Relaxed structures from a DFT study of interstitial H near the interface of SiO2 on Si(111)

They can include metastable forms and reference structures, such as a clean host or a free molecule. Learned potentials proposed many of the starting structures, and made any amorphous part.

A periodic cell (H7O85Si182, charge +1), relaxed in r2SCAN:
274
Lattice="11.5491 0 0 0 13.3358 0 -0.2515 0.7446 30.4363" pbc="T T T"
Si 9.543 3.634 0.536
Si 7.629 0.212 0.62
Si 9.583 10.262 0.649
Si 11.445 0.306 0.672
Si 3.834 0.417 0.715
Si 1.968 3.464 0.712
Si 0.034 6.901 0.717
Si 3.757 6.93 0.716
Si 1.861 10.265 0.707
Si 5.61 10.339 0.665
Si 5.685 3.609 0.788
Si 7.616 6.853 0.823
Si 7.588 9.166 1.323
Si 1.896 12.542 1.324
Si 7.653 2.469 1.374
Si 11.467 2.526 1.413
Si 1.9 5.724 1.474
Si 9.609 5.811 1.467
Si 3.763 9.15 1.499
Si 11.485 9.143 1.47
Si 5.696 12.527 1.478
Si 9.555 12.471 1.453
Si 5.662 5.821 1.564
Si 3.832 2.513 1.724
Si 7.6 9.149 3.728
Si 2.164 12.684 3.66
Si 7.644 2.467 3.767
Si 11.466 2.497 3.79
Si 1.866 5.769 3.837
Si 9.569 5.771 3.822
Si 3.763 9.136 3.841
Si 11.438 9.051 3.818
Si 5.696 12.513 3.834
Si 9.465 12.503 3.805
Si 5.686 5.824 3.895
Si 3.823 2.521 4.016
H 0.833 11.911 4.052
Si 9.553 1.378 4.616
Si 7.627 4.684 4.597
Si 11.482 4.692 4.646
Si 1.845 8.005 4.62
Si 9.486 7.996 4.598
Si 5.702 8.055 4.628
Si 7.583 11.343 4.605
Si 3.813 11.353 4.646
Si 1.845 1.438 4.664
Si 5.747 1.369 4.676
Si 3.78 4.741 4.725
Si 11.146 11.181 4.739
Si 1.838 1.352 7.023
Si 5.727 1.361 7.019
Si 9.541 1.369 6.977
Si 7.632 4.699 6.959
Si 11.479 4.692 6.995
Si 1.847 8.011 6.972
Si 5.704 8.046 6.986
Si 9.531 8.022 6.972
Si 3.762 11.38 7.007
Si 7.613 11.358 6.972
Si 11.452 11.358 7.048
Si 3.777 4.706 7.052
Si 7.636 0.235 7.782
Si 3.782 0.263 7.799
Si 11.446 0.257 7.794
Si 1.843 3.584 7.796
Si 5.72 3.591 7.775
Si 9.544 3.591 7.762
Si 3.778 6.934 7.786
Si 7.612 6.916 7.78
Si 11.466 6.921 7.766
Si 1.84 10.229 7.76
Si 9.516 10.235 7.796
Si 5.691 10.261 7.783
Si 1.85 3.585 10.144
Si 5.729 3.589 10.12
Si 9.55 3.593 10.112
Si -0.065 6.925 10.127
Si 3.779 6.925 10.133
Si 7.619 6.923 10.148
Si 1.829 10.237 10.118
Si 5.699 10.264 10.142
Si 7.63 13.571 10.134
Si 3.778 0.259 10.166
Si 9.544 10.254 10.161
Si 11.451 13.576 10.157
Si 3.798 2.508 10.904
Si 7.644 2.458 10.9
Si 11.457 2.477 10.901
Si 1.86 5.809 10.924
Si 5.688 5.798 10.927
Si 9.559 5.819 10.896
Si 3.763 9.148 10.895
Si 7.621 9.151 10.938
Si 1.837 12.453 10.896
Si 5.706 12.476 10.949
Si -0.09 9.131 10.957
Si 9.524 12.47 10.976
Si -0.082 2.478 13.245
Si 7.663 2.454 13.249
Si 9.582 5.824 13.242
Si 3.761 9.148 13.235
Si 1.83 12.437 13.243
Si 3.816 2.535 13.252
Si 1.878 5.809 13.288
Si 5.687 5.789 13.287
Si -0.099 9.125 13.336
Si 7.636 9.161 13.3
Si 5.708 12.479 13.317
Si 9.503 12.479 13.353
Si 1.885 1.363 13.858
Si 7.664 4.688 13.947
Si 5.716 1.396 14.035
Si -0.056 4.696 14.037
Si 5.692 8.037 13.967
Si 3.766 11.352 14.041
Si 9.572 1.38 14.134
Si 1.865 8.027 14.069
Si 9.511 8.004 14.141
Si 11.43 11.364 14.083
Si 3.768 4.721 14.201
Si 7.589 11.348 14.212
Si 1.929 1.341 16.142
Si 7.697 4.654 16.26
Si 5.692 8.039 16.283
Si 5.714 1.408 16.377
Si -0.019 4.711 16.385
Si 1.883 8.033 16.424
Si 3.74 11.341 16.388
Si 11.377 11.359 16.441
Si 9.606 1.404 16.528
Si 9.479 7.939 16.535
Si 3.773 4.729 16.649
Si 7.552 11.329 16.639
Si 3.798 13.58 17.047
Si 1.767 10.272 17.114
Si 0.068 13.618 17.084
Si 1.813 3.45 17.165
Si 5.804 3.636 17.169
Si 7.451 6.787 17.167
Si -0.039 6.926 17.184
Si 7.606 13.646 17.191
Si 9.619 3.676 17.253
Si 3.852 7.047 17.327
Si 5.556 10.153 17.295
Si 9.497 10.153 17.322
H 3.751 13.615 18.527
O 1.518 2.998 18.741
O 6.923 6.467 18.72
O 1.651 10.312 18.746
O 0.543 13.789 18.664
O 7.418 0.551 18.814
O 6.157 3.867 18.773
O 9.737 3.91 18.891
O 4.133 7.438 18.929
O 5.237 9.849 18.906
O 9.577 9.918 18.966
Si 0.162 6.829 19.516
Si 1.195 1.637 19.564
Si 6.57 5.169 19.659
H 1.2 5.842 19.894
Si 4.532 8.725 19.874
O 10.242 6.289 20.046
O 7.995 11.666 20.032
O 0.594 8.292 20.127
Si 9.527 4.83 20.223
Si 1.61 9.566 20.171
Si 8.034 13.272 20.16
O 2.542 1.099 20.274
Si 8.912 10.379 20.368
O 9.541 13.798 20.358
O 7.933 4.9 20.482
O 3.136 9.188 20.545
O 0.126 1.922 20.734
O 5.308 5.38 20.663
O 5.532 8.49 21.148
O 7.986 9.249 21.05
O 1.113 10.654 21.246
O 10.044 10.749 21.436
O 7.2 13.731 21.429
Si 10.638 0.908 21.451
O 4.782 1.391 21.535
O 10.164 4.18 21.537
Si 3.184 1.47 21.7
Si 6.711 9.179 22.047
Si -0.124 11.307 22.033
O -0.143 12.92 21.957
O 2.739 2.968 22.141
Si 5.19 5.529 22.27
Si 6.038 0.876 22.396
O 1.376 6.807 22.586
O 6.303 10.656 22.579
O 10.013 1.797 22.661
O 6.637 6.122 22.661
O 3.935 6.456 22.742
Si 10.451 3.356 22.882
O 2.666 13.779 22.852
H 0.581 7.192 22.96
O 5.125 4.122 23.066
O 6.636 2.029 23.341
O 0.444 3.419 23.265
O 5.566 13.009 23.34
Si 2.011 3.393 23.533
O 7.098 8.436 23.456
Si 2.554 6.347 23.603
O -0.016 10.854 23.567
Si 6.037 11.577 23.878
Si 7.023 6.915 23.998
Si 6.014 3.284 24.118
O 9.716 4.042 24.134
O 2.467 4.816 24.084
Si 2.285 0.711 24.411
O 8.422 6.354 24.622
O 2.377 2.3 24.67
O 0.759 13.617 24.672
O 7.234 4.078 24.786
O 4.825 11.039 24.797
O 7.34 11.743 24.843
O 2.298 10.872 24.934
H 9.865 13.083 24.863
O 5.791 6.63 25.038
O 2.384 7.169 25.001
Si 0.714 10.59 24.97
Si 8.649 4.789 25.052
O 5.055 2.834 25.339
O 0.569 9.03 25.31
O 3.309 13.24 25.366
Si 3.546 11.652 25.573
Si 11.114 13.072 25.62
Si 1.479 7.947 26.086
O 0.026 11.568 26.062
Si 7.545 11.982 26.431
O 9.085 4.68 26.61
Si 5.736 6.273 26.621
O 7.523 13.552 26.814
Si 5.099 3.255 26.896
O 8.947 11.306 26.886
O 10.939 13.992 26.93
O 5.809 4.71 27.014
O 0.361 7.128 26.958
O 7.044 7.039 27.143
O 2.482 8.606 27.18
O 3.76 11.423 27.167
O 4.368 6.798 27.271
O 6.375 11.264 27.258
O 3.628 3.334 27.538
O 5.916 2.137 27.721
O 8.488 2.426 27.797
O 10.937 3.176 27.801
O 10.642 9.378 27.79
Si 7.307 1.359 27.933
O 1.563 1.771 27.926
Si 9.419 3.729 27.874
Si -0.04 1.675 28.024
Si 3.768 8.087 28.011
O 4.91 9.223 28.044
Si 5.024 10.831 27.987
O 9.478 7.055 28.086
Si 10.918 7.788 28.061
Si 9.32 10.279 28.073
Si 7.978 7.631 28.279
O 8.08 9.244 28.256
Si 2.7 2.654 28.654
O 9.217 4.452 29.319
O 7.329 0.728 29.425
O 9.485 11.118 29.447
O 11.068 1.089 29.471
O 0.023 7.617 29.526
O 3.368 7.683 29.516
O 5.066 11.37 29.505
O 3.569 1.615 29.564
O 2.003 3.826 29.557
H 5.271 4.374 29.744
O 7.281 7.213 29.662
H 1.601 10.956 29.651

A periodic cell (H7O85Si182, net moment 1 μB), relaxed in r2SCAN:
274
Lattice="11.5491 0 0 0 13.3358 0 -0.2515 0.7446 30.4363" pbc="T T T"
Si 9.498 3.66 0.521
Si 7.607 0.209 0.637
Si 11.427 0.307 0.663
Si 1.954 3.483 0.706
Si 0.024 6.914 0.728
Si 3.747 6.949 0.732
Si 1.842 10.3 0.717
Si 5.6 10.348 0.682
Si 9.581 10.28 0.665
Si 3.767 0.4 0.766
Si 5.657 3.609 0.806
Si 7.604 6.872 0.838
Si 11.432 2.558 1.333
Si 7.583 9.183 1.341
Si 7.63 2.471 1.382
Si 1.836 12.546 1.441
Si 1.892 5.735 1.48
Si 9.597 5.824 1.47
Si 3.745 9.17 1.51
Si 11.484 9.151 1.479
Si 5.664 12.537 1.493
Si 9.537 12.494 1.478
Si 5.651 5.827 1.572
Si 3.8 2.51 1.738
H 0.012 0.814 3.129
Si 11.457 2.33 3.72
Si 7.613 9.139 3.744
Si 7.622 2.473 3.776
Si 1.868 5.757 3.843
Si 9.591 5.776 3.826
Si 11.473 9.144 3.832
Si 1.867 12.493 3.82
Si 5.688 12.483 3.849
Si 9.529 12.473 3.834
Si 5.683 5.819 3.904
Si 3.772 9.137 3.857
Si 3.8 2.493 4.032
Si 9.498 1.356 4.626
Si 7.635 4.693 4.594
Si 11.494 4.653 4.628
Si 1.84 8.004 4.606
Si 5.708 8.048 4.626
Si 9.539 8.023 4.586
Si 7.614 11.339 4.599
Si 3.765 11.363 4.634
Si 11.476 11.38 4.604
Si 1.869 1.35 4.688
Si 5.737 1.351 4.669
Si 3.782 4.718 4.725
Si 1.838 1.356 7.038
Si 5.726 1.355 7.014
Si 9.545 1.364 6.983
Si 7.639 4.699 6.957
Si 11.486 4.679 6.98
Si 1.853 8.018 6.961
Si 5.712 8.045 6.984
Si 9.544 8.029 6.96
Si 7.627 11.349 6.963
Si 3.773 11.365 6.994
Si 11.472 11.363 6.964
Si 3.781 4.706 7.052
Si 11.475 6.916 7.748
Si 3.784 0.25 7.794
Si 7.637 0.227 7.777
Si 11.453 0.237 7.788
Si 1.849 3.584 7.799
Si 5.725 3.587 7.767
Si 9.55 3.587 7.758
Si 3.781 6.936 7.778
Si 7.625 6.919 7.77
Si 1.837 10.24 7.751
Si 9.552 10.25 7.764
Si 5.702 10.261 7.78
Si 1.854 3.586 10.145
Si 5.735 3.586 10.113
Si 9.556 3.592 10.107
Si -0.058 6.921 10.114
Si 3.785 6.925 10.126
Si 7.628 6.923 10.139
Si 1.834 10.233 10.107
Si 5.708 10.259 10.137
Si 9.558 10.254 10.134
Si 7.633 13.566 10.129
Si 11.453 13.571 10.148
Si 3.783 0.253 10.161
Si -0.087 2.472 10.896
Si 3.803 2.504 10.897
Si 7.65 2.454 10.894
Si 1.865 5.809 10.921
Si 5.696 5.798 10.917
Si 9.566 5.818 10.89
Si -0.085 9.128 10.946
Si 3.769 9.147 10.889
Si 7.636 9.152 10.926
Si 1.839 12.448 10.89
Si 5.711 12.471 10.947
Si 9.529 12.464 10.969
Si -0.078 2.475 13.239
Si 3.821 2.531 13.245
Si 7.668 2.451 13.243
Si 9.587 5.822 13.238
Si 3.766 9.145 13.229
Si 1.834 12.433 13.237
Si 1.882 5.808 13.284
Si 5.692 5.787 13.278
Si -0.095 9.121 13.327
Si 7.644 9.158 13.29
Si 5.712 12.475 13.314
Si 9.507 12.474 13.346
Si 1.89 1.359 13.853
Si 7.668 4.686 13.943
Si 5.72 1.393 14.03
Si -0.051 4.693 14.032
Si 5.699 8.035 13.962
Si 3.77 11.348 14.038
Si 9.576 1.375 14.128
Si 1.87 8.026 14.066
Si 9.515 8.002 14.139
Si -0.116 11.36 14.078
Si 3.773 4.718 14.193
Si 7.594 11.344 14.207
Si 1.932 1.338 16.137
Si 7.697 4.652 16.257
Si 5.696 8.035 16.28
Si 5.718 1.405 16.373
Si -0.016 4.707 16.38
Si 1.886 8.031 16.421
Si 3.741 11.336 16.385
Si 11.378 11.355 16.437
Si 9.609 1.4 16.523
Si 9.48 7.937 16.535
Si 3.777 4.726 16.643
Si 7.553 11.324 16.634
Si 3.802 13.577 17.043
Si 1.768 10.27 17.114
Si 0.072 13.614 17.081
Si 1.816 3.446 17.161
Si 5.806 3.633 17.168
Si 9.619 3.672 17.247
Si 7.453 6.783 17.169
Si -0.036 6.922 17.18
Si 7.609 13.641 17.187
Si 3.855 7.043 17.323
Si 5.558 10.149 17.293
Si 9.498 10.151 17.323
H 3.756 13.612 18.523
O 1.523 2.994 18.74
O 6.923 6.462 18.725
O 1.649 10.311 18.747
O 0.55 13.783 18.662
O 7.419 0.542 18.811
O 6.154 3.864 18.776
O 9.733 3.908 18.886
O 4.136 7.433 18.929
O 5.238 9.845 18.907
O 9.572 9.922 18.971
Si 0.158 6.826 19.511
Si 1.2 1.632 19.56
Si 6.567 5.165 19.662
H 1.191 5.838 19.9
Si 4.532 8.72 19.872
O 10.235 6.289 20.04
O 0.591 8.288 20.125
O 7.987 11.664 20.052
Si 9.525 4.827 20.218
Si 1.609 9.561 20.169
Si 8.035 13.27 20.16
O 2.547 1.097 20.274
Si 8.908 10.376 20.375
O 9.546 13.787 20.351
O 7.932 4.894 20.486
O 3.135 9.182 20.543
O 0.131 1.914 20.73
O 5.308 5.373 20.67
O 5.529 8.488 21.15
O 7.985 9.243 21.058
O 1.111 10.646 21.248
Si 10.64 0.901 21.444
O 10.043 10.743 21.443
O 7.207 13.751 21.426
O 4.785 1.401 21.537
O 10.173 4.175 21.526
Si 3.186 1.472 21.701
Si -0.123 11.301 22.037
O -0.142 12.914 21.954
O 2.732 2.969 22.138
Si 6.707 9.175 22.052
Si 5.185 5.524 22.278
Si 6.042 0.883 22.397
O 10.008 1.793 22.649
O 1.373 6.82 22.591
O 6.303 10.653 22.581
O 6.631 6.12 22.669
O 3.93 6.454 22.747
Si 10.445 3.352 22.874
O 2.674 13.78 22.852
H 0.587 7.221 22.968
O 5.117 4.12 23.079
O 6.634 2.033 23.348
O 0.436 3.409 23.267
O 5.572 13.009 23.331
Si 2.005 3.391 23.532
O 7.087 8.432 23.462
Si 2.548 6.351 23.609
O -0.013 10.853 23.571
Si 6.039 11.578 23.879
Si 7.015 6.911 24.009
Si 6.007 3.283 24.132
O 9.7 4.041 24.114
O 2.452 4.817 24.079
Si 2.287 0.711 24.412
O 8.42 6.353 24.62
O 2.377 2.3 24.666
O 0.761 13.615 24.659
O 7.227 4.082 24.794
O 4.822 11.045 24.793
O 7.342 11.744 24.842
H 9.869 13.073 24.838
O 2.298 10.878 24.938
O 2.376 7.168 25.007
Si 0.715 10.596 24.978
Si 8.647 4.788 25.051
O 5.787 6.623 25.051
O 5.051 2.824 25.349
O 0.571 9.035 25.315
O 3.311 13.243 25.368
Si 3.548 11.655 25.58
Si 11.109 13.081 25.609
Si 1.474 7.949 26.097
O 0.027 11.58 26.063
Si 7.543 11.977 26.436
O 9.101 4.678 26.598
Si 5.73 6.261 26.636
O 7.512 13.545 26.818
O 10.918 0.69 26.894
Si 5.086 3.237 26.912
O 8.948 11.305 26.887
O 5.793 4.695 27.02
O 0.353 7.133 26.962
O 7.045 7.014 27.156
O 2.482 8.604 27.185
O 6.37 11.252 27.248
O 3.763 11.423 27.17
O 4.363 6.793 27.279
O 3.618 3.306 27.554
O 5.896 2.114 27.732
O 8.459 2.432 27.759
O 10.637 9.381 27.795
Si 7.297 1.351 27.942
O 1.539 1.787 27.909
O 10.906 3.172 27.86
Si 9.389 3.731 27.88
Si -0.06 1.666 28.032
Si 3.766 8.084 28.024
O 4.91 9.218 28.037
Si 5.027 10.827 27.996
O 9.475 7.057 28.092
Si 10.914 7.792 28.074
Si 9.312 10.28 28.083
O 8.071 9.241 28.235
Si 7.973 7.629 28.288
Si 2.678 2.639 28.672
O 9.13 4.472 29.301
O 7.338 0.734 29.432
O 11.071 1.015 29.451
O 0.022 7.618 29.532
O 3.367 7.688 29.526
O 9.463 11.116 29.454
O 5.077 11.364 29.509
O 3.496 1.58 29.6
O 2.004 3.84 29.552
O 7.273 7.23 29.673
H 1.607 11 29.661
H 5.242 4.371 29.76

A periodic cell (H7O85Si182, net moment 1 μB), relaxed in r2SCAN:
274
Lattice="11.5491 0 0 0 13.3358 0 -0.2515 0.7446 30.4363" pbc="T T T"
Si 7.638 0.193 0.639
Si 9.563 3.606 0.552
Si 11.458 0.266 0.659
Si 3.815 0.379 0.738
Si 1.965 3.445 0.727
Si 0.033 6.888 0.724
Si 3.762 6.916 0.731
Si 1.866 10.221 0.661
Si 5.612 10.326 0.68
Si 9.588 10.252 0.66
Si 5.684 3.581 0.804
Si 7.619 6.838 0.835
Si 7.592 9.155 1.336
Si 1.889 12.477 1.299
Si 7.661 2.453 1.383
Si 11.481 2.488 1.443
Si 1.9 5.709 1.48
Si 9.614 5.792 1.473
Si 3.762 9.136 1.507
Si 11.493 9.125 1.472
Si 5.694 12.517 1.491
Si 9.565 12.458 1.477
Si 5.664 5.799 1.569
Si 3.826 2.483 1.735
H 0.335 13.388 3.15
Si 7.599 9.166 3.74
Si 1.644 12.598 3.673
Si 7.663 2.466 3.775
Si 11.488 2.52 3.824
Si 1.87 5.771 3.843
Si 9.571 5.806 3.83
Si 11.463 9.111 3.827
Si 5.651 12.505 3.846
Si 9.521 12.461 3.833
Si 5.677 5.831 3.901
Si 3.745 9.172 3.851
Si 3.822 2.5 4.028
Si 9.577 1.363 4.603
Si 7.634 4.696 4.593
Si 11.476 4.715 4.648
Si 1.843 8.008 4.606
Si 9.51 8.038 4.586
Si 5.694 8.075 4.621
Si 11.426 11.319 4.623
Si 3.706 11.412 4.61
Si 7.578 11.364 4.598
Si 1.851 1.419 4.671
Si 5.759 1.368 4.667
Si 3.778 4.728 4.721
Si 1.84 1.361 7.024
Si 5.729 1.362 7.013
Si 9.552 1.369 6.966
Si 3.779 4.712 7.048
Si 7.636 4.707 6.955
Si 11.48 4.707 6.995
Si 1.848 8.025 6.962
Si 9.537 8.04 6.961
Si 5.703 8.057 6.979
Si 3.747 11.388 6.974
Si 7.615 11.362 6.961
Si 11.466 11.363 6.975
Si 7.642 0.24 7.772
Si 11.455 0.245 7.783
Si 3.781 0.265 7.793
Si 1.844 3.593 7.792
Si 5.723 3.594 7.766
Si 9.549 3.593 7.753
Si 3.776 6.942 7.776
Si 7.617 6.929 7.767
Si 11.469 6.934 7.761
Si 1.832 10.246 7.755
Si 5.685 10.276 7.764
Si 9.538 10.258 7.767
Si 1.85 3.594 10.139
Si 5.732 3.595 10.112
Si 9.552 3.599 10.103
Si -0.063 6.936 10.122
Si 3.781 6.932 10.125
Si 7.622 6.933 10.136
Si 1.83 10.242 10.11
Si 5.696 10.271 10.127
Si 9.55 10.264 10.135
Si 7.633 13.576 10.125
Si 11.453 13.579 10.144
Si 3.781 0.263 10.159
Si -0.09 2.48 10.893
Si 3.799 2.513 10.896
Si 7.647 2.463 10.893
Si 1.861 5.817 10.919
Si 5.692 5.806 10.917
Si 9.561 5.826 10.887
Si 3.764 9.155 10.888
Si 7.625 9.163 10.921
Si 1.838 12.459 10.89
Si 5.708 12.482 10.942
Si -0.091 9.142 10.95
Si 9.527 12.475 10.968
Si -0.081 2.483 13.237
Si 3.817 2.54 13.244
Si 7.665 2.459 13.242
Si 9.583 5.83 13.235
Si 3.763 9.152 13.229
Si 1.832 12.442 13.237
Si 1.878 5.815 13.282
Si 5.689 5.795 13.279
Si -0.099 9.132 13.329
Si 7.637 9.167 13.286
Si 5.709 12.483 13.31
Si 9.505 12.484 13.345
Si 1.886 1.368 13.854
Si 7.665 4.694 13.943
Si 5.717 1.401 14.029
Si -0.055 4.701 14.032
Si 5.695 8.043 13.961
Si 3.768 11.357 14.036
Si 9.573 1.384 14.128
Si 1.866 8.034 14.064
Si 9.51 8.01 14.134
Si 11.431 11.37 14.079
Si 3.769 4.726 14.194
Si 7.591 11.353 14.205
Si 1.929 1.345 16.139
Si 7.697 4.659 16.258
Si 5.692 8.043 16.279
Si 5.715 1.412 16.373
Si -0.019 4.714 16.382
Si 1.883 8.037 16.419
Si 3.74 11.344 16.384
Si 11.376 11.362 16.438
Si 9.606 1.408 16.523
Si 9.477 7.944 16.53
Si 3.774 4.732 16.644
Si 7.552 11.332 16.633
Si 3.799 13.584 17.044
Si 1.767 10.275 17.11
Si 0.068 13.621 17.082
Si 1.813 3.453 17.164
Si 5.804 3.64 17.166
Si 7.45 6.79 17.167
Si -0.04 6.929 17.181
Si 7.607 13.648 17.187
Si 9.618 3.679 17.251
Si 3.852 7.05 17.323
Si 5.556 10.156 17.293
Si 9.496 10.157 17.321
H 3.754 13.619 18.524
O 1.519 3 18.743
O 6.92 6.469 18.723
O 1.651 10.314 18.744
O 0.541 13.791 18.664
O 7.419 0.549 18.813
O 6.154 3.87 18.774
O 9.735 3.911 18.892
O 4.133 7.441 18.928
O 5.237 9.852 18.906
O 9.572 9.922 18.968
Si 0.159 6.832 19.512
Si 1.194 1.637 19.563
Si 6.567 5.171 19.66
H 1.196 5.846 19.894
Si 4.532 8.727 19.872
O 10.241 6.291 20.047
O 7.992 11.668 20.044
O 0.593 8.294 20.128
Si 9.524 4.831 20.223
Si 1.61 9.568 20.168
Si 8.033 13.274 20.161
O 2.54 1.099 20.276
Si 8.909 10.378 20.371
O 9.54 13.798 20.361
O 7.931 4.902 20.484
O 3.135 9.189 20.544
O 0.127 1.921 20.736
O 5.306 5.379 20.667
O 5.529 8.493 21.149
O 7.985 9.248 21.056
O 1.113 10.657 21.242
O 10.045 10.746 21.439
O 7.197 13.74 21.427
Si 10.637 0.908 21.453
O 4.778 1.394 21.539
O 10.16 4.18 21.539
Si 3.18 1.469 21.703
Si -0.123 11.305 22.035
O -0.147 12.918 21.96
O 2.73 2.965 22.145
Si 6.708 9.179 22.052
Si 5.186 5.525 22.275
Si 6.037 0.879 22.399
O 1.371 6.805 22.597
O 6.306 10.657 22.584
O 10.011 1.798 22.662
O 6.632 6.121 22.666
O 3.93 6.452 22.745
Si 10.443 3.359 22.886
O 2.665 13.775 22.853
H 0.587 7.21 22.974
O 5.12 4.119 23.071
O 6.633 2.031 23.344
O 0.437 3.422 23.269
O 5.567 13.008 23.339
Si 2.004 3.389 23.538
O 7.089 8.433 23.46
Si 2.551 6.344 23.612
O -0.009 10.847 23.567
Si 6.04 11.578 23.884
Si 7.014 6.912 24.006
Si 6.006 3.282 24.127
O 9.706 4.043 24.135
O 2.464 4.811 24.087
Si 2.282 0.704 24.414
O 8.417 6.354 24.624
O 2.367 2.294 24.671
O 0.757 13.604 24.668
O 7.226 4.08 24.79
O 4.825 11.04 24.797
O 7.342 11.748 24.847
O 2.301 10.869 24.938
H 9.867 13.068 24.856
O 5.783 6.625 25.045
O 2.384 7.163 25.009
Si 0.717 10.584 24.973
Si 8.641 4.79 25.061
O 5.048 2.825 25.343
O 0.573 9.022 25.306
O 3.309 13.237 25.367
Si 3.548 11.649 25.581
Si 11.112 13.064 25.621
Si 1.475 7.941 26.096
O 0.026 11.56 26.062
Si 7.548 11.98 26.44
O 9.074 4.685 26.616
Si 5.726 6.262 26.63
O 7.532 13.549 26.823
Si 5.088 3.237 26.907
O 8.949 11.296 26.887
O 10.936 13.988 26.922
O 5.789 4.697 27.013
O 0.353 7.122 26.957
O 7.039 7.019 27.15
O 2.476 8.6 27.189
O 3.763 11.422 27.172
O 4.358 6.792 27.274
O 6.371 11.261 27.254
O 3.617 3.302 27.547
O 5.915 2.121 27.721
O 8.482 2.431 27.791
O 10.938 3.178 27.754
O 10.637 9.367 27.79
Si 7.311 1.355 27.947
O 1.55 1.753 27.942
Si 9.422 3.728 27.876
Si -0.056 1.678 28.022
Si 3.765 8.082 28.022
O 4.91 9.216 28.029
Si 5.027 10.825 27.995
O 9.472 7.046 28.087
Si 10.913 7.778 28.07
Si 9.316 10.269 28.08
O 8.072 9.234 28.239
Si 7.972 7.621 28.284
Si 2.691 2.629 28.675
O 9.242 4.435 29.328
O 7.336 0.726 29.435
O 9.474 11.105 29.45
O 11.005 1.127 29.46
O 0.021 7.6 29.527
O 3.375 7.684 29.526
O 5.075 11.353 29.512
O 3.557 1.59 29.582
O 1.999 3.811 29.566
H 1.622 10.857 29.607
O 7.276 7.212 29.667
H 5.272 4.354 29.758
